Relaxed structures from a DFT study of HNEtMe adsorbed on bare CoSi2(111), ending in a Si-Co-Si trilayer

They can include metastable forms and reference structures, such as a clean host or a free molecule. Learned potentials proposed many of the starting structures, and made any amorphous part.

A slab (C3Co27H9NSi54), relaxed in r2SCAN+rVV10 with the first 27 atoms held:
94
Lattice="11.2586 0 0 -5.6293 9.7502 0 0 0 29" pbc="T T F"
Si 0 0 5
Si 3.753 0 5
Si 7.506 0 5
Si -1.876 3.25 5
Si 1.876 3.25 5
Si 5.629 3.25 5
Si -3.753 6.5 5
Si 0 6.5 5
Si 3.753 6.5 5
Co 0 2.167 5.766
Co 3.753 2.167 5.766
Co 7.506 2.167 5.766
Co -1.876 5.417 5.766
Co 1.876 5.417 5.766
Co 5.629 5.417 5.766
Co -3.753 8.667 5.766
Co 0 8.667 5.766
Co 3.753 8.667 5.766
Si 1.876 1.083 6.532
Si 5.629 1.083 6.532
Si 9.382 1.083 6.532
Si 0 4.333 6.532
Si 3.753 4.333 6.532
Si 7.506 4.333 6.532
Si -1.876 7.583 6.532
Si 1.876 7.583 6.532
Si 5.629 7.583 6.532
Si 0.002 2.152 8.04
Si 3.758 2.154 8.043
Si 7.513 2.164 8.04
Si -1.883 5.416 8.04
Si 1.884 5.415 8.049
Si 5.646 5.419 8.044
Si -3.755 8.662 8.031
Si -0.002 8.671 8.042
Si 3.769 8.672 8.042
Co 1.878 1.065 8.834
Co 5.638 1.082 8.849
Co -0.001 4.326 8.844
Co 3.765 4.33 8.847
Co -1.886 7.586 8.831
Co 1.885 7.588 8.846
Co 5.642 7.585 8.839
Co 9.388 1.083 8.855
Co 7.514 4.327 8.853
Si 7.513 0.007 9.643
Si 1.88 3.239 9.569
Si 5.643 3.244 9.642
Si -3.751 6.496 9.641
Si -0.002 6.501 9.556
Si 3.764 6.501 9.599
Si -5.626 9.744 9.647
Si -1.871 9.747 9.63
Si 9.382 3.242 9.652
Si 1.881 1.053 11.122
Si 5.644 1.081 11.139
Si 9.397 1.079 11.149
Si 7.52 4.326 11.147
Si -1.889 7.585 11.118
Si 5.648 7.584 11.129
Si 0.005 4.318 11.151
Si 3.78 4.324 11.155
Si 1.897 7.597 11.152
Co 1.892 3.233 11.837
Co 0.004 6.503 11.823
Co 7.52 0.002 11.947
Co 5.644 3.245 11.945
Co -3.745 6.502 11.942
Co 3.764 6.497 11.884
Co -5.617 9.739 11.95
Co -1.876 9.738 11.927
Co -1.861 3.246 11.96
Si 3.756 2.149 12.537
Si 1.88 5.417 12.544
Si -0.001 8.667 12.524
Si 0.026 2.157 12.569
Si 7.513 2.166 12.605
Si -1.866 5.427 12.552
Si 5.638 5.422 12.568
Si -3.747 8.663 12.608
Si 3.765 8.655 12.582
H 3.52 4.145 14.386
N 1.718 5.237 14.49
H 1 4.51 14.557
H 0.222 6.673 14.876
H 1.888 7.282 14.939
C 2.961 4.7 15.14
C 1.234 6.449 15.201
H 3.559 5.566 15.423
H 2.074 2.923 15.968
C 2.633 3.797 16.309
H 1.259 6.279 16.277
H 3.559 3.44 16.762
H 2.055 4.305 17.084

A slab (C3Co27H9NSi54), relaxed in r2SCAN+rVV10 with the first 27 atoms held:
94
Lattice="11.2586 0 0 -5.6293 9.7502 0 0 0 29" pbc="T T F"
Si 0 0 5
Si 3.753 0 5
Si 7.506 0 5
Si -1.876 3.25 5
Si 1.876 3.25 5
Si 5.629 3.25 5
Si -3.753 6.5 5
Si 0 6.5 5
Si 3.753 6.5 5
Co 0 2.167 5.766
Co 3.753 2.167 5.766
Co 7.506 2.167 5.766
Co -1.876 5.417 5.766
Co 1.876 5.417 5.766
Co 5.629 5.417 5.766
Co -3.753 8.667 5.766
Co 0 8.667 5.766
Co 3.753 8.667 5.766
Si 1.876 1.083 6.532
Si 5.629 1.083 6.532
Si 9.382 1.083 6.532
Si 0 4.333 6.532
Si 3.753 4.333 6.532
Si 7.506 4.333 6.532
Si -1.876 7.583 6.532
Si 1.876 7.583 6.532
Si 5.629 7.583 6.532
Si 0.014 2.173 8.043
Si 3.752 2.164 8.033
Si 7.504 2.17 8.043
Si -1.87 5.416 8.04
Si 1.879 5.406 8.041
Si 5.635 5.407 8.043
Si -3.737 8.669 8.043
Si -0.003 8.668 8.04
Si 3.761 8.665 8.051
Co 1.887 1.086 8.837
Co 5.621 1.087 8.834
Co 9.392 1.086 8.847
Co 3.756 4.321 8.834
Co 7.513 4.332 8.847
Co 1.879 7.578 8.845
Co 5.641 7.58 8.847
Co 0.005 4.334 8.851
Co -1.867 7.581 8.851
Si 0.01 0.001 9.604
Si 7.505 0.002 9.568
Si 1.881 3.247 9.64
Si 5.633 3.25 9.631
Si -1.869 3.255 9.639
Si -3.738 6.495 9.636
Si 0.002 6.496 9.646
Si 3.758 6.493 9.583
Si -1.874 9.749 9.639
Si 1.892 1.083 11.127
Si 5.616 1.09 11.121
Si 0.011 4.333 11.142
Si 3.76 4.316 11.122
Si 7.52 4.332 11.138
Si -1.861 7.582 11.144
Si 9.398 1.089 11.156
Si 1.885 7.581 11.155
Si 5.66 7.575 11.152
Co 7.507 0.009 11.836
Co 3.757 0.006 11.938
Co 1.891 3.242 11.939
Co 5.628 3.247 11.929
Co -1.863 3.251 11.94
Co -3.734 6.496 11.935
Co 0.014 6.501 11.95
Co 3.767 6.497 11.861
Co -5.622 9.743 11.893
Si 7.499 2.169 12.535
Si 1.891 5.407 12.55
Si 5.635 5.41 12.541
Si 0.017 2.163 12.565
Si 3.759 2.166 12.603
Si -1.867 5.416 12.6
Si -3.745 8.673 12.569
Si 0.006 8.683 12.559
Si 3.764 8.659 12.589
H 2.356 8.738 14.476
N 3.379 8.721 14.544
H 8.981 1.074 14.656
H 5.807 7.466 14.723
H 3.402 6.652 14.811
H 10.509 0.325 15.135
C 9.427 0.237 15.191
C 3.746 7.523 15.37
C 5.228 7.431 15.648
H 5.439 6.475 16.129
H 9.097 0.243 16.232
H 3.173 7.591 16.299
H 5.579 8.225 16.308

A slab (C3Co27H9NSi54), relaxed in r2SCAN+rVV10 with the first 27 atoms held:
94
Lattice="11.2586 0 0 -5.6293 9.7502 0 0 0 29" pbc="T T F"
Si 0 0 5
Si 3.753 0 5
Si 7.506 0 5
Si -1.876 3.25 5
Si 1.876 3.25 5
Si 5.629 3.25 5
Si -3.753 6.5 5
Si 0 6.5 5
Si 3.753 6.5 5
Co 0 2.167 5.766
Co 3.753 2.167 5.766
Co 7.506 2.167 5.766
Co -1.876 5.417 5.766
Co 1.876 5.417 5.766
Co 5.629 5.417 5.766
Co -3.753 8.667 5.766
Co 0 8.667 5.766
Co 3.753 8.667 5.766
Si 1.876 1.083 6.532
Si 5.629 1.083 6.532
Si 9.382 1.083 6.532
Si 0 4.333 6.532
Si 3.753 4.333 6.532
Si 7.506 4.333 6.532
Si -1.876 7.583 6.532
Si 1.876 7.583 6.532
Si 5.629 7.583 6.532
Si -0.001 2.162 8.031
Si 3.751 2.171 8.042
Si 7.522 2.172 8.042
Si -1.874 5.403 8.04
Si 1.882 5.404 8.043
Si 5.637 5.414 8.04
Si -3.76 8.666 8.04
Si 0.007 8.665 8.049
Si 3.77 8.669 8.044
Co 1.867 1.086 8.831
Co 5.638 1.088 8.846
Co 9.395 1.085 8.838
Co 0.002 4.316 8.834
Co 3.761 4.332 8.849
Co -1.878 7.577 8.844
Co 1.888 7.58 8.847
Co 7.512 4.333 8.855
Co 5.638 7.578 8.853
Si 3.751 0.001 9.557
Si 7.517 0.001 9.599
Si -1.873 3.244 9.647
Si 1.882 3.247 9.63
Si 5.637 3.257 9.643
Si 0.004 6.489 9.569
Si 3.767 6.495 9.642
Si -5.627 9.746 9.641
Si 7.506 6.493 9.651
Si 1.865 1.085 11.118
Si 9.402 1.085 11.129
Si 0.005 4.303 11.123
Si 3.768 4.332 11.139
Si 7.521 4.33 11.149
Si 5.644 7.576 11.147
Si 5.65 1.098 11.152
Si -1.871 7.568 11.152
Si 1.903 7.575 11.154
Co 3.758 0.002 11.823
Co 0.016 6.484 11.838
Co 0.008 0.002 11.942
Co -1.864 3.239 11.95
Co 1.877 3.238 11.927
Co 5.644 3.252 11.947
Co 3.767 6.496 11.945
Co 1.888 9.748 11.883
Co -3.737 6.496 11.96
Si 3.753 2.167 12.524
Si 1.879 5.399 12.538
Si 0.004 8.668 12.544
Si 0.006 2.163 12.608
Si 7.518 2.155 12.582
Si -1.85 5.407 12.57
Si 5.637 5.416 12.605
Si -3.742 8.677 12.552
Si 3.762 8.672 12.566
H 1.655 7.407 14.385
N -0.152 8.489 14.492
H -0.864 7.757 14.562
H 3.971 0.164 14.88
H 5.633 0.785 14.938
C 1.096 7.962 15.139
C -0.644 9.698 15.202
H 1.69 8.833 15.415
H 0.225 6.183 15.979
C 0.78 7.063 16.314
H -0.615 9.529 16.279
H 1.71 6.715 16.764
H 0.202 7.571 17.089

A slab (C3Co27H9NSi54), relaxed in r2SCAN+rVV10 with the first 27 atoms held:
94
Lattice="11.2586 0 0 -5.6293 9.7502 0 0 0 29" pbc="T T F"
Si 0 0 5
Si 3.753 0 5
Si 7.506 0 5
Si -1.876 3.25 5
Si 1.876 3.25 5
Si 5.629 3.25 5
Si -3.753 6.5 5
Si 0 6.5 5
Si 3.753 6.5 5
Co 0 2.167 5.766
Co 3.753 2.167 5.766
Co 7.506 2.167 5.766
Co -1.876 5.417 5.766
Co 1.876 5.417 5.766
Co 5.629 5.417 5.766
Co -3.753 8.667 5.766
Co 0 8.667 5.766
Co 3.753 8.667 5.766
Si 1.876 1.083 6.532
Si 5.629 1.083 6.532
Si 9.382 1.083 6.532
Si 0 4.333 6.532
Si 3.753 4.333 6.532
Si 7.506 4.333 6.532
Si -1.876 7.583 6.532
Si 1.876 7.583 6.532
Si 5.629 7.583 6.532
Si 3.758 2.168 8.033
Si 7.505 2.168 8.034
Si -1.875 5.414 8.029
Si 1.882 5.413 8.028
Si 5.631 5.411 8.033
Si 0.002 8.664 8.03
Si 0.006 2.195 8.051
Si -3.724 8.649 8.05
Si 3.732 8.647 8.05
Co 1.884 1.082 8.828
Co 5.631 1.079 8.83
Co 9.384 1.083 8.826
Co 3.755 4.333 8.832
Co 7.51 4.334 8.832
Co 5.633 7.577 8.83
Co 0.005 4.375 8.889
Co -1.836 7.558 8.89
Co 1.845 7.557 8.888
Si 7.508 -0.001 9.614
Si -1.875 3.248 9.619
Si 1.884 3.246 9.625
Si 5.633 3.248 9.616
Si 3.76 6.495 9.628
Si 7.506 6.496 9.628
Si -5.625 9.747 9.603
Si -1.873 9.749 9.624
Si 0.006 6.497 9.743
Si 1.889 1.08 11.118
Si 5.635 1.109 11.108
Si 9.387 1.081 11.117
Si 3.784 4.315 11.112
Si 7.488 4.315 11.11
Si 5.637 7.572 11.12
Si 0.012 4.367 11.191
Si -1.841 7.559 11.189
Si 1.858 7.556 11.189
Co -1.863 3.246 11.909
Co 1.876 3.243 11.919
Co 5.635 3.246 11.919
Co -3.748 6.504 11.925
Co 3.76 6.503 11.925
Co -5.622 9.744 11.891
Co -1.878 9.741 11.92
Co 1.886 9.741 11.902
Co 0.024 6.494 12.427
Si -1.982 5.356 12.537
Si 0 8.78 12.519
Si 0.004 2.13 12.55
Si 3.758 2.165 12.589
Si 7.511 2.162 12.581
Si 1.995 5.348 12.558
Si 5.633 5.411 12.592
Si -3.772 8.678 12.566
Si 3.783 8.682 12.553
H -0.327 4.385 14.456
N -0.017 6.479 14.537
H -0.949 6.863 14.691
H 1.951 7.137 14.916
H 0.728 8.409 15.004
C 0.003 5.127 15.184
C 0.938 7.368 15.245
H 1.046 4.904 15.415
H -1.925 5.246 16.139
H 0.861 7.227 16.326
C -0.882 5.065 16.412
H -0.826 4.068 16.852
H -0.592 5.787 17.178

A slab (C3Co27H9NSi54), relaxed in rev-vdW-DF2 with the first 27 atoms held:
94
Lattice="11.3464 0 0 -5.6732 9.8263 0 0 0 29.2262" pbc="T T F"
Si 0 0 5.039
Si 3.782 0 5.039
Si 7.564 0 5.039
Si -1.891 3.275 5.039
Si 1.891 3.275 5.039
Si 5.673 3.275 5.039
Si -3.782 6.551 5.039
Si 0 6.551 5.039
Si 3.782 6.551 5.039
Co 0 2.184 5.811
Co 3.782 2.184 5.811
Co 7.565 2.184 5.811
Co -1.891 5.459 5.811
Co 1.891 5.459 5.811
Co 5.673 5.459 5.811
Co -3.782 8.735 5.811
Co 0 8.735 5.811
Co 3.782 8.735 5.811
Si 1.891 1.091 6.583
Si 5.673 1.091 6.583
Si 9.455 1.091 6.583
Si 0 4.367 6.583
Si 3.782 4.367 6.583
Si 7.564 4.367 6.583
Si -1.891 7.642 6.583
Si 1.891 7.642 6.583
Si 5.673 7.642 6.583
Si 0.001 2.168 8.102
Si 3.786 2.17 8.105
Si 7.571 2.182 8.102
Si -1.9 5.46 8.102
Si 1.898 5.458 8.114
Si 5.691 5.463 8.105
Si -3.785 8.73 8.091
Si -0.005 8.74 8.105
Si 3.799 8.741 8.104
Co 1.891 1.071 8.906
Co 5.68 1.091 8.922
Co 9.461 1.091 8.928
Co -0.004 4.36 8.913
Co 3.795 4.364 8.917
Co 7.572 4.362 8.927
Co -1.904 7.647 8.902
Co 5.687 7.646 8.911
Co 1.899 7.651 8.916
Si 1.895 3.264 9.649
Si -0.003 6.553 9.638
Si 7.571 0.01 9.73
Si 5.688 3.27 9.729
Si 9.453 3.268 9.739
Si -3.781 6.547 9.73
Si 3.793 6.552 9.682
Si -5.671 9.82 9.736
Si -1.887 9.823 9.719
Si 1.893 1.061 11.215
Si 5.686 1.09 11.233
Si 9.469 1.089 11.243
Si 0.001 4.352 11.24
Si 3.811 4.357 11.242
Si 7.578 4.361 11.241
Si -1.904 7.644 11.21
Si 5.69 7.644 11.223
Si 1.909 7.663 11.24
Co 1.905 3.261 11.933
Co 0.005 6.554 11.921
Co 3.788 6.547 11.983
Co -3.776 6.553 12.048
Co -1.893 9.814 12.033
Co 7.577 0.005 12.053
Co -1.877 3.272 12.065
Co 5.688 3.271 12.05
Co -5.664 9.815 12.057
Si 0.025 2.177 12.705
Si 3.783 2.167 12.671
Si 7.57 2.185 12.745
Si -1.881 5.47 12.688
Si 1.892 5.46 12.653
Si 5.678 5.465 12.703
Si -3.778 8.731 12.743
Si -0.001 8.735 12.66
Si 3.79 8.722 12.718
H 3.529 4.156 14.503
N 1.733 5.266 14.63
H 1.018 4.521 14.688
H 0.219 6.702 14.991
H 1.894 7.317 15.096
C 2.989 4.738 15.265
C 1.232 6.474 15.34
H 3.607 5.614 15.51
H 2.114 2.979 16.173
H 1.229 6.302 16.425
C 2.698 3.864 16.472
H 3.645 3.506 16.899
H 2.152 4.398 17.263

A slab (C3Co27H9NSi54), relaxed in vdW-DF2 with the first 27 atoms held:
94
Lattice="11.6053 0 0 -5.8027 10.0505 0 0 0 29.8932" pbc="T T F"
Si 0 0 5.154
Si 3.869 0 5.154
Si 7.737 0 5.154
Si -1.934 3.35 5.154
Si 1.934 3.35 5.154
Si 5.802 3.35 5.154
Si -3.869 6.7 5.154
Si 0 6.7 5.154
Si 3.869 6.7 5.154
Co 0 2.234 5.944
Co 3.869 2.234 5.944
Co 7.737 2.234 5.944
Co -1.934 5.584 5.944
Co 1.934 5.584 5.944
Co 5.802 5.584 5.944
Co -3.869 8.934 5.944
Co 0 8.934 5.944
Co 3.869 8.934 5.944
Si 1.934 1.116 6.733
Si 5.802 1.116 6.733
Si 9.671 1.116 6.733
Si 0 4.466 6.733
Si 3.869 4.466 6.733
Si 7.737 4.466 6.733
Si -1.934 7.817 6.733
Si 1.934 7.817 6.733
Si 5.802 7.817 6.733
Si 0.007 2.216 8.283
Si 3.872 2.218 8.287
Si 7.746 2.231 8.284
Si -1.94 5.587 8.283
Si 1.944 5.584 8.301
Si 5.824 5.591 8.285
Si -3.87 8.928 8.267
Si -0.005 8.937 8.286
Si 3.891 8.939 8.283
Co 1.936 1.094 9.114
Co 5.809 1.114 9.13
Co 9.682 1.115 9.136
Co -0.002 4.459 9.12
Co 3.886 4.464 9.121
Co 7.747 4.464 9.134
Co -1.947 7.822 9.108
Co 1.946 7.827 9.121
Co 5.819 7.821 9.12
Si 1.941 3.34 9.874
Si -0.001 6.703 9.863
Si 3.881 6.701 9.915
Si 7.746 0.011 9.964
Si 5.821 3.344 9.962
Si 9.67 3.341 9.971
Si -3.864 6.699 9.97
Si -5.796 10.043 9.977
Si -1.93 10.046 9.956
Si 1.941 1.087 11.484
Si 5.819 1.113 11.502
Si 9.692 1.114 11.51
Si 0 4.446 11.51
Si 3.913 4.452 11.505
Si 7.758 4.461 11.509
Si -1.938 7.814 11.477
Si 1.959 7.848 11.505
Si 5.822 7.815 11.491
Co 1.956 3.342 12.207
Co 0.019 6.7 12.195
Co 7.757 0.01 12.331
Co -1.918 3.344 12.339
Co 5.827 3.344 12.326
Co -3.857 6.703 12.332
Co 3.874 6.692 12.266
Co -5.788 10.038 12.341
Co -1.933 10.034 12.314
Si 0.028 2.229 13.023
Si 3.877 2.216 12.985
Si -1.919 5.593 13.007
Si 1.939 5.582 12.962
Si 5.81 5.588 13.022
Si 0.005 8.938 12.979
Si 3.876 8.92 13.039
Si 7.746 2.236 13.068
Si -3.862 8.931 13.062
H 3.549 4.223 14.959
N 1.781 5.391 15.047
H 1.058 4.667 15.112
H 0.295 6.874 15.387
H 1.971 7.444 15.539
C 3.041 4.841 15.698
C 1.286 6.625 15.757
H 3.68 5.698 15.913
H 2.125 3.142 16.694
H 1.247 6.453 16.834
C 2.745 4.006 16.948
H 3.684 3.631 17.36
H 2.242 4.582 17.728
